Relaxed structures from a DFT study of interstitial H near the interface of nitrided SiO2 on the polar faces of 4H-SiC

They can include metastable forms and reference structures, such as a clean host or a free molecule. Learned potentials proposed many of the starting structures, and made any amorphous part.

A periodic cell (C83H4N13O62Si122, charge -1), relaxed in r2SCAN:
284
Lattice="11.0972 0 0 -0.4268 11.089 0 -0.4669 -0.38 26.8402" pbc="T T T"
C 7.987 0.709 0.539
C 2.029 2.067 0.709
C 3.29 7.296 0.695
C 0.212 7.957 0.686
C 10.131 2.947 0.791
C 6.343 6.524 0.756
N 5.008 1.386 0.917
C 1.218 5.067 0.858
N 8.379 8.793 0.881
N 5.409 9.573 0.86
N 2.453 10.257 0.935
N 10.546 10.978 0.89
N 7.098 3.617 0.964
N 4.196 4.294 0.967
N 9.255 5.833 1
Si 9.731 1.142 1.305
Si 6.683 1.912 1.349
Si 5.031 7.861 1.284
Si 1.998 8.559 1.333
Si 10.049 9.296 1.296
Si 7.107 10.013 1.253
Si 1.58 0.331 1.358
Si 3.761 2.597 1.36
Si 0.766 3.342 1.422
Si 8.779 4.145 1.429
Si 5.845 4.785 1.437
Si 2.947 5.523 1.427
Si 8.053 7.084 1.404
Si 4.143 10.765 1.36
Si -0.154 6.259 1.467
C 1.581 0.386 3.242
C 9.685 1.141 3.203
C 6.714 1.866 3.235
C 4.998 7.781 3.196
C 1.997 8.505 3.225
C 10.129 9.247 3.205
C 7.133 10.036 3.177
C 4.147 10.741 3.243
C 3.716 2.6 3.251
C 0.749 3.343 3.284
C 8.834 4.097 3.292
C 5.859 4.836 3.299
C 2.885 5.573 3.291
C -0.115 6.297 3.313
C 7.984 7.064 3.275
Si 8.841 10.495 3.843
Si 6.283 0.149 3.873
Si 3.291 0.879 3.887
Si 0.301 1.613 3.876
Si 8.411 2.362 3.887
Si 5.43 3.098 3.899
Si 2.457 3.837 3.911
Si 10.55 4.571 3.921
Si 7.56 5.336 3.924
Si 4.587 6.07 3.907
Si 1.595 6.796 3.912
Si 9.694 7.546 3.907
Si 6.704 8.305 3.861
Si 3.714 9.014 3.865
Si 0.726 9.746 3.873
C 8.84 10.488 5.745
C 6.287 0.148 5.767
C 3.295 0.884 5.775
C 0.299 1.615 5.756
C 8.417 2.361 5.776
C 5.436 3.102 5.784
C 2.45 3.842 5.788
C 10.551 4.579 5.793
C 7.561 5.332 5.801
C 4.583 6.07 5.79
C 1.593 6.802 5.798
C 9.693 7.544 5.788
C 6.701 8.289 5.764
C 3.716 9.013 5.767
C 0.731 9.745 5.766
Si 1.58 0.385 6.383
Si 9.694 1.117 6.39
Si 6.714 1.869 6.413
Si 3.73 2.61 6.411
Si 0.735 3.339 6.397
Si 8.839 4.093 6.41
Si 5.854 4.832 6.427
Si 2.879 5.57 6.421
Si -0.124 6.312 6.417
Si 7.985 7.056 6.424
Si 5 7.791 6.418
Si 2.013 8.524 6.431
Si 10.121 9.266 6.41
Si 7.134 10.005 6.403
Si 4.154 10.742 6.397
C 1.581 0.388 8.25
C 9.694 1.109 8.266
C 6.716 1.874 8.297
C 3.735 2.615 8.286
C 0.733 3.338 8.262
C 8.834 4.097 8.278
C 5.849 4.829 8.311
C 2.878 5.572 8.29
C -0.125 6.318 8.284
C 7.989 7.05 8.313
C 4.998 7.785 8.301
C 2.015 8.536 8.332
C 10.123 9.268 8.296
C 7.132 10.001 8.294
C 4.16 10.747 8.279
Si -0.11 -0.101 8.931
Si 7.991 0.635 8.931
Si 5.008 1.382 8.933
Si 2.031 2.096 8.882
Si 10.098 2.843 8.867
Si 7.137 3.604 8.94
Si 1.162 5.087 8.885
Si 8.419 8.778 8.944
Si 5.422 9.503 8.94
Si 2.446 10.286 8.908
Si 4.142 4.339 8.968
Si 9.28 5.811 8.955
Si 6.277 6.555 8.951
Si 3.292 7.29 8.967
Si 0.298 8.034 8.965
C 2.039 2.095 10.743
C 10.082 2.829 10.718
C 1.151 5.056 10.723
C -0.102 -0.093 10.838
C 7.99 0.633 10.827
C 5.02 1.392 10.825
C 7.142 3.605 10.831
C 9.283 5.792 10.85
C 6.283 6.55 10.844
C 3.33 7.233 10.839
C 0.22 8.015 10.838
C 8.417 8.782 10.837
C 5.413 9.491 10.841
C 2.484 10.447 10.775
C 4.14 4.326 10.869
H 2.263 9.44 11.108
Si 0.724 3.331 11.164
Si 9.709 1.141 11.438
Si 6.711 1.886 11.439
Si 8.868 4.068 11.441
Si 8.006 7.038 11.443
Si 1.583 0.441 11.499
Si 3.708 2.608 11.458
Si 5.854 4.825 11.481
Si 2.78 5.545 11.547
Si 4.983 7.751 11.493
Si 10.128 9.279 11.482
Si 7.121 9.997 11.454
Si 4.178 10.768 11.457
Si -0.055 6.252 11.55
Si 1.803 7.764 11.778
C 0.729 3.317 12.895
C 9.719 1.156 13.338
C 6.681 1.874 13.312
C 7.993 7.05 13.313
C 7.107 10 13.344
C 4.135 10.699 13.349
C 3.688 2.585 13.368
C 8.893 4.031 13.361
C 5.906 4.822 13.401
C 4.96 7.711 13.419
C 10.112 9.296 13.4
C 1.588 0.405 13.492
C 2.844 5.444 13.504
C -0.175 6.21 13.526
C 1.96 8.476 13.471
Si 6.252 0.15 13.944
Si 0.351 1.82 13.909
Si 8.401 2.346 13.925
Si 2.215 3.703 13.921
Si -0.391 4.359 13.932
Si 7.664 5.319 13.932
Si 3.68 8.972 13.944
Si 8.803 10.539 13.949
Si 3.331 0.871 14.001
Si 5.416 3.119 13.986
Si 9.669 7.56 13.983
Si 6.691 8.253 13.972
Si 4.557 5.945 14.078
Si 1.555 6.685 14.087
Si 0.714 9.735 14.091
C 0.72 3.256 15.22
H 6.704 8.257 15.454
O 3.634 0.956 15.634
O 8.383 2.183 15.57
O 7.949 5.442 15.555
O 3.506 8.931 15.579
O 8.548 10.728 15.589
N 6.295 0.402 15.694
O 4.609 5.708 15.733
N 9.498 7.773 15.699
N 5.368 3.098 15.756
N 0.735 9.421 15.849
N 1.632 6.765 15.906
Si 7.918 0.746 16.192
Si 5.05 1.457 16.291
H 0.701 3.215 16.31
Si 2.138 8.411 16.293
Si 8.988 6.309 16.446
Si 5.024 4.491 16.74
Si -0.619 8.763 16.722
O 10.35 5.432 16.751
Si 0.61 6.248 17.205
O 7.914 0.861 17.775
O 3.912 3.931 17.834
O 6.133 5.132 17.756
O 8.22 6.755 17.773
O 0.018 7.674 17.764
O 2.586 8.423 17.834
O 9.749 9.683 17.848
O 4.9 1.511 17.913
Si 6.873 6.332 18.538
O 1.158 5.647 18.64
Si 3.993 2.589 18.748
O 5.948 7.658 18.7
O 0.281 0.648 18.833
O 2.511 1.991 18.975
Si 10.006 10.47 19.225
Si 7.619 0.382 19.276
O 6.034 10.329 19.331
Si 2.466 8.852 19.364
O 2.077 10.423 19.396
Si 1.721 0.74 19.574
Si 5.533 8.826 19.743
O 9.005 -0.225 19.806
O 7.428 5.819 19.964
Si 0.679 6.383 20.037
O 3.945 8.776 20.006
O 7.397 1.732 20.139
O 10.137 6.225 20.14
O 1.433 7.841 20.117
O 4.621 2.807 20.217
O -0.384 9.808 20.569
Si 8.803 5.521 20.762
O 8.923 3.89 20.864
O 6.223 8.439 21.149
O 1.408 0.87 21.177
Si 7.912 2.707 21.337
O 1.187 5.652 21.401
Si 5.122 2.617 21.735
Si 0.205 10.675 21.83
O 6.543 3.384 21.906
O 5.431 1.074 22.15
O 8.578 6.123 22.238
O 7.593 10.418 22.16
O 8.644 1.831 22.493
Si 6.6 9.2 22.504
O 3.979 3.124 22.747
O 10.522 0.043 22.78
O 1.26 9.907 22.796
Si 8.965 0.325 22.999
Si 1.289 5.787 23
O 5.307 9.811 23.252
O 2.345 6.926 23.442
Si 5.278 0.241 23.53
Si 7.728 6.606 23.5
O 7.332 8.159 23.456
O 1.827 4.378 23.557
O 6.396 5.7 23.667
O -0.101 6.137 23.736
O 3.717 0.23 23.865
Si 3.183 3.664 24.035
Si 2.034 10.361 24.153
O 8.615 0.01 24.567
O 4.59 7.321 24.681
O 6.138 0.875 24.77
O 4.198 4.682 24.777
Si 5.294 5.864 24.828
O 8.632 6.54 24.819
Si 2.993 7.529 24.786
O 2.575 9.064 24.926
O 1.503 0.135 25.119
O 2.65 2.532 25.061
Si 10.124 6.057 25.098
O -0.053 2.163 25.2
O 8.272 2.369 25.338
Si 7.599 0.869 25.51
O 9.981 4.471 25.451
Si 1.423 1.656 25.678
Si 9.735 2.914 25.816
O 2.533 6.707 26.115
O -0.284 7.153 26.115
O 6.128 5.872 26.204
H 0.798 4.696 26.608

A periodic cell (C83H4N13O62Si122, net moment 1 μB), relaxed in r2SCAN:
284
Lattice="11.0972 0 0 -0.4268 11.089 0 -0.4669 -0.38 26.8402" pbc="T T T"
C 7.983 0.702 0.539
C 2.024 2.061 0.708
C 6.341 6.515 0.748
C 3.285 7.288 0.686
C 0.206 7.949 0.679
C 10.127 2.94 0.792
N 5.005 1.379 0.913
C 1.214 5.06 0.855
N 8.372 8.784 0.875
N 5.405 9.565 0.854
N 2.448 10.25 0.931
N 10.54 10.971 0.888
N 7.094 3.609 0.965
N 4.194 4.287 0.961
N 9.248 5.823 1
Si 7.103 10.005 1.244
Si 9.726 1.135 1.301
Si 6.679 1.904 1.344
Si 5.028 7.851 1.267
Si 1.992 8.551 1.322
Si 10.042 9.288 1.285
Si 4.139 10.758 1.349
Si 1.574 0.325 1.35
Si 3.757 2.592 1.35
Si 0.763 3.334 1.418
Si 8.775 4.136 1.428
Si 5.842 4.777 1.43
Si 2.945 5.515 1.418
Si 8.048 7.075 1.398
Si -0.16 6.25 1.46
C 1.574 0.38 3.238
C 9.679 1.133 3.204
C 6.709 1.859 3.234
C 3.713 2.596 3.244
C 4.997 7.768 3.181
C 1.991 8.495 3.217
C 10.12 9.237 3.196
C 7.13 10.026 3.174
C 4.143 10.733 3.235
C 0.745 3.337 3.284
C 8.83 4.088 3.296
C 5.856 4.827 3.297
C 2.884 5.561 3.284
C -0.122 6.286 3.309
C 7.98 7.056 3.274
Si 3.716 9 3.84
Si 8.836 10.486 3.838
Si 6.282 0.141 3.862
Si 3.288 0.875 3.869
Si 0.293 1.609 3.87
Si 8.405 2.353 3.886
Si 5.425 3.089 3.893
Si 2.453 3.828 3.906
Si 10.546 4.561 3.92
Si 7.556 5.328 3.919
Si 4.583 6.062 3.898
Si 1.59 6.78 3.894
Si 9.689 7.538 3.9
Si 6.699 8.296 3.852
Si 0.715 9.736 3.852
C 3.727 8.989 5.738
C 0.709 9.732 5.742
C 6.287 0.139 5.756
C 3.293 0.89 5.756
C 0.29 1.616 5.755
C 8.41 2.351 5.782
C 5.431 3.093 5.787
C 2.447 3.834 5.794
C 10.548 4.57 5.802
C 7.557 5.324 5.803
C 4.58 6.06 5.79
C 1.586 6.781 5.777
C 9.688 7.536 5.791
C 6.697 8.281 5.766
C 8.835 10.479 5.751
Si 1.578 0.372 6.348
Si 9.69 1.11 6.389
Si 6.705 1.857 6.41
Si 3.726 2.601 6.405
Si 0.735 3.333 6.404
Si 8.833 4.083 6.406
Si 5.851 4.822 6.42
Si 2.874 5.564 6.411
Si -0.126 6.305 6.407
Si 7.979 7.049 6.416
Si 4.997 7.781 6.408
Si 2.01 8.515 6.374
Si 10.115 9.257 6.403
Si 7.127 9.999 6.399
Si 4.142 10.727 6.361
C 1.543 0.406 8.24
C 9.689 1.104 8.277
C 6.706 1.863 8.308
C 3.73 2.597 8.295
C 0.736 3.336 8.293
C 8.827 4.088 8.283
C 5.846 4.821 8.313
C 2.878 5.559 8.299
C -0.134 6.309 8.291
C 7.98 7.046 8.314
C 4.989 7.78 8.312
C 1.993 8.452 8.289
C 10.125 9.262 8.31
C 7.13 9.993 8.303
Si 2.444 10.229 8.287
C 4.203 10.744 8.274
Si -0.117 -0.104 8.944
Si 7.985 0.629 8.936
Si 5 1.367 8.946
Si 2.032 2.078 8.9
Si 10.094 2.837 8.871
Si 7.131 3.592 8.937
Si 1.162 5.094 8.895
Si 9.267 5.805 8.934
Si 6.27 6.548 8.948
Si 8.415 8.774 8.943
Si 4.142 4.324 8.951
Si 3.288 7.276 8.965
Si 0.292 8.02 8.959
Si 5.425 9.495 8.953
H 2.277 10.284 10.08
C 10.085 2.836 10.725
C 7.986 0.634 10.84
C 2.041 2.056 10.771
C 7.135 3.597 10.837
C 1.163 5.103 10.763
C 9.269 5.802 10.841
C 6.271 6.547 10.849
C 8.415 8.782 10.844
C -0.103 -0.095 10.861
C 4.988 1.361 10.85
C 4.143 4.325 10.867
C 3.273 7.276 10.881
C 0.283 8.02 10.878
C 5.406 9.488 10.862
Si 0.729 3.332 11.171
C 2.407 10.234 11.163
Si 8.863 4.065 11.446
Si 7.988 7.049 11.448
Si 9.705 1.147 11.45
Si 6.699 1.873 11.455
Si 3.701 2.597 11.481
Si 5.862 4.822 11.488
Si 2.841 5.538 11.504
Si -0.124 6.274 11.501
Si 4.983 7.754 11.51
Si 10.119 9.282 11.496
Si 7.12 10.002 11.47
Si 4.164 10.735 11.534
Si 1.555 0.426 11.612
Si 1.972 8.462 11.572
C 0.73 3.324 12.899
C 6.683 1.884 13.329
C 7.998 7.059 13.316
C 9.722 1.175 13.353
C 3.686 2.608 13.397
C 8.898 4.053 13.368
C 5.901 4.832 13.405
C 2.822 5.502 13.447
C 4.968 7.723 13.436
C 1.963 8.464 13.443
C 10.115 9.313 13.411
C 7.113 10.011 13.362
C 4.149 10.714 13.419
C -0.13 6.253 13.461
C 1.574 0.433 13.58
Si 8.405 2.363 13.943
Si 2.209 3.737 13.913
Si -0.38 4.389 13.917
Si 7.659 5.332 13.938
Si 6.266 0.163 13.987
Si 0.344 1.853 13.951
Si 5.423 3.129 14.009
Si 9.675 7.582 13.978
Si 6.701 8.264 13.99
Si 3.688 8.977 13.979
Si 8.807 10.557 13.967
Si 3.335 0.893 14.06
Si 4.551 5.963 14.071
Si 1.562 6.718 14.126
Si 0.713 9.74 14.124
C 0.722 3.323 15.223
H 6.714 8.257 15.472
O 8.4 2.202 15.585
O 7.945 5.452 15.555
O 3.493 8.928 15.603
O 8.567 10.747 15.604
N 6.32 0.419 15.728
O 3.65 0.981 15.682
O 4.552 5.685 15.713
N 9.505 7.77 15.692
N 5.387 3.111 15.771
N 1.627 6.777 15.902
N 0.736 9.418 15.869
Si 7.942 0.766 16.222
Si 5.077 1.476 16.328
H 0.705 3.308 16.312
Si 2.133 8.419 16.333
Si 8.979 6.316 16.452
Si 5.01 4.501 16.749
O 10.345 5.436 16.732
Si -0.629 8.765 16.735
Si 0.601 6.243 17.212
O 6.118 5.175 17.736
O 7.941 0.883 17.801
O 3.907 3.934 17.839
O 8.217 6.775 17.771
O 0.019 7.673 17.761
O 4.933 1.535 17.945
O 2.592 8.395 17.86
O 9.737 9.677 17.856
Si 6.868 6.355 18.543
O 1.155 5.643 18.635
O 5.95 7.682 18.7
O 0.287 0.638 18.825
Si 3.997 2.599 18.77
O 2.522 1.979 18.97
Si 10.006 10.47 19.235
Si 7.625 0.395 19.3
O 6.035 10.346 19.336
Si 2.471 8.845 19.392
O 2.077 10.413 19.39
Si 1.724 0.733 19.574
O 9.009 -0.224 19.821
Si 5.539 8.843 19.756
O 7.427 5.818 19.953
Si 0.679 6.37 20.047
O 3.952 8.781 20.024
O 10.137 6.221 20.132
O 1.435 7.827 20.127
O 7.4 1.744 20.158
O 4.617 2.834 20.234
O -0.378 9.803 20.569
Si 8.799 5.529 20.767
O 8.918 3.901 20.883
O 1.409 0.865 21.173
O 6.242 8.447 21.15
Si 7.911 2.717 21.361
O 1.186 5.632 21.402
Si 5.119 2.626 21.753
Si 0.206 10.673 21.834
O 6.54 3.39 21.926
O 5.422 1.078 22.152
O 8.569 6.157 22.228
O 7.583 10.436 22.169
O 8.65 1.842 22.511
Si 6.6 9.21 22.512
O 10.521 0.043 22.777
O 3.97 3.126 22.757
O 1.261 9.904 22.796
Si 8.967 0.331 23.008
Si 1.286 5.779 23.004
O 5.293 9.81 23.243
O 2.342 6.922 23.438
Si 5.27 0.24 23.529
Si 7.721 6.62 23.5
O 7.329 8.174 23.471
O 1.819 4.376 23.574
O 6.389 5.713 23.658
O -0.109 6.134 23.728
O 3.711 0.23 23.872
Si 3.177 3.664 24.047
Si 2.031 10.357 24.157
O 8.622 0.01 24.575
O 4.585 7.319 24.694
O 6.137 0.867 24.768
O 4.197 4.681 24.784
Si 5.293 5.863 24.826
O 8.626 6.534 24.817
Si 2.987 7.523 24.784
O 2.568 9.058 24.928
O 1.495 0.129 25.12
O 2.647 2.528 25.071
Si 10.118 6.051 25.091
O -0.059 2.159 25.2
O 8.263 2.369 25.343
Si 7.596 0.866 25.509
O 9.977 4.468 25.451
Si 1.417 1.651 25.675
Si 9.729 2.911 25.814
O 2.519 6.698 26.11
O -0.29 7.145 26.111
O 6.135 5.861 26.199
H 0.793 4.687 26.605

A periodic cell (C83H4N13O62Si122, charge -1), relaxed in r2SCAN:
284
Lattice="11.0972 0 0 -0.4268 11.089 0 -0.4669 -0.38 26.8402" pbc="T T T"
C 7.986 0.702 0.545
C 2.028 2.059 0.714
C 3.288 7.288 0.697
C 0.21 7.948 0.688
C 10.131 2.94 0.797
C 6.341 6.515 0.757
N 5.007 1.378 0.92
C 1.217 5.058 0.86
N 8.375 8.785 0.885
N 5.407 9.564 0.862
N 2.451 10.25 0.937
N 10.544 10.971 0.894
N 7.097 3.608 0.97
N 4.196 4.285 0.968
N 9.251 5.823 1.001
Si 9.73 1.135 1.312
Si 5.029 7.852 1.287
Si 1.996 8.551 1.337
Si 10.047 9.289 1.301
Si 7.104 10.005 1.26
Si 1.578 0.323 1.366
Si 6.682 1.903 1.358
Si 3.761 2.589 1.367
Si 0.765 3.334 1.43
Si 8.778 4.136 1.438
Si 5.844 4.776 1.441
Si 2.946 5.514 1.43
Si 8.05 7.075 1.408
Si 4.141 10.757 1.364
Si -0.157 6.249 1.468
C 1.579 0.379 3.248
C 9.683 1.135 3.208
C 6.712 1.856 3.244
C 4.997 7.771 3.197
C 1.995 8.496 3.227
C 10.126 9.239 3.208
C 7.128 10.028 3.183
C 4.145 10.733 3.243
C 3.715 2.591 3.257
C 0.747 3.335 3.291
C 8.833 4.088 3.3
C 5.857 4.827 3.303
C 2.885 5.562 3.292
C -0.118 6.285 3.311
C 7.981 7.055 3.276
Si 8.837 10.489 3.848
Si 6.276 0.139 3.886
Si 3.291 0.868 3.893
Si 0.298 1.606 3.887
Si 8.409 2.352 3.898
Si 5.428 3.088 3.905
Si 2.455 3.827 3.918
Si 10.549 4.563 3.931
Si 7.559 5.327 3.928
Si 4.585 6.062 3.91
Si 1.591 6.783 3.909
Si 9.692 7.535 3.907
Si 6.702 8.297 3.865
Si 3.714 9.007 3.866
Si 0.723 9.738 3.879
C 8.832 10.484 5.744
C 6.272 0.137 5.784
C 3.297 0.873 5.777
C 0.297 1.612 5.769
C 8.415 2.349 5.788
C 5.435 3.092 5.79
C 2.45 3.831 5.798
C 10.551 4.574 5.806
C 7.56 5.322 5.804
C 4.582 6.062 5.795
C 1.589 6.784 5.788
C 9.689 7.531 5.783
C 6.699 8.281 5.77
C 3.719 9.004 5.762
C 0.728 9.735 5.77
Si 1.584 0.381 6.389
Si 9.696 1.105 6.413
Si 6.71 1.856 6.424
Si 3.73 2.596 6.416
Si 0.735 3.336 6.415
Si 8.838 4.082 6.415
Si 5.855 4.822 6.426
Si 2.876 5.561 6.42
Si -0.124 6.312 6.431
Si 7.984 7.049 6.422
Si 4.997 7.785 6.421
Si 2.019 8.504 6.412
Si 10.106 9.256 6.401
Si 7.128 10.001 6.411
Si 4.135 10.726 6.432
C 1.596 0.418 8.236
C 9.71 1.087 8.288
C 6.708 1.859 8.312
C 3.742 2.605 8.293
C 0.737 3.351 8.294
C 8.834 4.09 8.286
C 5.852 4.819 8.313
C 2.884 5.553 8.298
C -0.122 6.343 8.302
C 7.981 7.038 8.314
C 5.005 7.774 8.312
C 2.053 8.471 8.273
C 10.063 9.248 8.258
C 7.114 9.996 8.305
C 4.11 10.718 8.323
Si 8.004 0.627 8.933
Si 4.991 1.348 8.939
Si 2.037 2.09 8.88
Si 10.099 2.823 8.868
Si 7.137 3.59 8.936
Si 4.149 4.322 8.948
Si 1.157 5.115 8.892
Si 9.288 5.816 8.932
Si 6.279 6.545 8.944
Si 3.299 7.272 8.944
Si 8.402 8.772 8.928
Si 5.403 9.505 8.945
Si 0.322 8.137 8.979
Si 2.321 10.203 8.983
Si -0.468 10.91 8.962
H 0.727 9.74 9.555
C 10.088 2.84 10.724
C 7.988 0.636 10.839
C 4.996 1.367 10.842
C 2.047 2.071 10.751
C 7.141 3.598 10.836
C 1.168 5.106 10.76
C 9.273 5.803 10.842
C 6.279 6.545 10.845
C 8.416 8.781 10.835
C -0.121 -0.081 10.875
C 4.151 4.328 10.862
C 3.284 7.271 10.864
C 0.279 8.004 10.898
C 5.418 9.486 10.854
C 2.444 10.234 10.904
Si 0.735 3.334 11.157
Si 9.706 1.152 11.449
Si 6.701 1.873 11.444
Si 8.868 4.067 11.439
Si 7.995 7.051 11.439
Si 1.592 0.395 11.514
Si 3.705 2.598 11.463
Si 5.868 4.823 11.479
Si 2.848 5.543 11.489
Si -0.119 6.273 11.499
Si 4.988 7.754 11.493
Si 1.987 8.497 11.504
Si 10.122 9.284 11.49
Si 7.124 10 11.457
Si 4.148 10.728 11.476
C 0.737 3.328 12.886
C 6.687 1.886 13.322
C 8.002 7.061 13.311
C 9.724 1.179 13.357
C 3.691 2.611 13.382
C 8.903 4.054 13.367
C 5.907 4.834 13.401
C 2.829 5.504 13.438
C 4.972 7.725 13.424
C 1.974 8.484 13.397
C 10.113 9.314 13.409
C 7.115 10.012 13.354
C 4.145 10.715 13.376
C 1.595 0.42 13.517
C -0.127 6.249 13.465
Si 0.36 1.84 13.914
Si 8.408 2.365 13.939
Si 2.216 3.737 13.898
Si -0.372 4.383 13.912
Si 7.665 5.334 13.931
Si 3.691 8.986 13.945
Si 6.261 0.162 13.958
Si 3.337 0.889 14.021
Si 5.424 3.13 13.993
Si 9.681 7.583 13.968
Si 6.703 8.266 13.978
Si 8.808 10.559 13.959
Si 4.555 5.967 14.058
Si 1.57 6.731 14.093
Si 0.721 9.746 14.084
C 0.738 3.303 15.209
H 6.715 8.257 15.461
O 8.386 2.204 15.585
O 7.951 5.456 15.553
O 3.499 8.941 15.575
O 8.558 10.745 15.601
N 6.307 0.414 15.709
O 3.642 0.975 15.653
O 4.557 5.689 15.707
N 9.511 7.776 15.687
N 5.379 3.109 15.762
N 0.742 9.431 15.842
N 1.637 6.795 15.881
Si 7.928 0.763 16.204
Si 5.063 1.47 16.303
H 0.724 3.28 16.299
Si 2.14 8.438 16.304
Si 8.989 6.321 16.442
Si 5.013 4.5 16.734
O 10.357 5.445 16.728
Si -0.616 8.775 16.712
Si 0.613 6.259 17.19
O 6.122 5.17 17.729
O 0.032 7.686 17.747
O 7.926 0.875 17.788
O 3.915 3.938 17.839
O 8.228 6.771 17.769
O 2.596 8.424 17.837
O 9.758 9.687 17.844
O 4.915 1.525 17.925
Si 6.876 6.348 18.53
O 1.164 5.657 18.62
O 5.958 7.677 18.699
O 0.286 0.651 18.833
Si 4 2.597 18.757
O 2.519 1.993 18.978
Si 10.011 10.473 19.226
Si 7.625 0.39 19.286
O 6.034 10.342 19.337
Si 2.472 8.856 19.37
O 2.081 10.425 19.393
Si 1.726 0.743 19.577
Si 5.54 8.838 19.749
O 9.008 -0.232 19.807
O 7.432 5.811 19.946
Si 0.683 6.38 20.03
O 3.951 8.779 20.01
O 10.14 6.221 20.125
O 1.436 7.839 20.109
O 7.408 1.737 20.15
O 4.627 2.819 20.224
O -0.376 9.81 20.566
Si 8.803 5.525 20.757
O 8.926 3.896 20.875
O 6.234 8.444 21.149
O 1.411 0.871 21.178
Si 7.917 2.711 21.351
O 1.189 5.65 21.394
Si 5.126 2.619 21.744
Si 0.208 10.675 21.833
O 6.546 3.386 21.916
O 5.435 1.074 22.151
O 8.571 6.145 22.223
O 7.593 10.426 22.165
O 8.652 1.836 22.504
Si 6.604 9.205 22.51
O 10.523 0.042 22.779
O 3.979 3.119 22.752
O 1.264 9.907 22.795
Si 8.968 0.327 23.009
Si 1.288 5.783 22.998
O 5.304 9.81 23.248
O 2.339 6.925 23.442
Si 5.279 0.24 23.532
O 1.829 4.374 23.549
Si 7.727 6.61 23.498
O 7.334 8.165 23.462
O 6.395 5.704 23.663
O -0.105 6.126 23.73
O 3.717 0.23 23.864
Si 3.181 3.661 24.039
Si 2.036 10.36 24.156
O 8.618 0.007 24.574
O 4.587 7.317 24.675
O 6.141 0.87 24.771
O 4.198 4.68 24.775
Si 5.294 5.863 24.828
O 8.634 6.532 24.812
Si 2.991 7.524 24.788
O 2.577 9.061 24.924
O 1.502 0.133 25.118
O 2.645 2.531 25.063
Si 10.125 6.049 25.098
O -0.055 2.157 25.204
O 8.27 2.364 25.343
Si 7.599 0.864 25.52
O 9.98 4.464 25.451
Si 1.421 1.652 25.685
Si 9.733 2.908 25.824
O 2.533 6.702 26.115
O -0.286 7.146 26.113
O 6.127 5.869 26.203
H 0.798 4.683 26.61
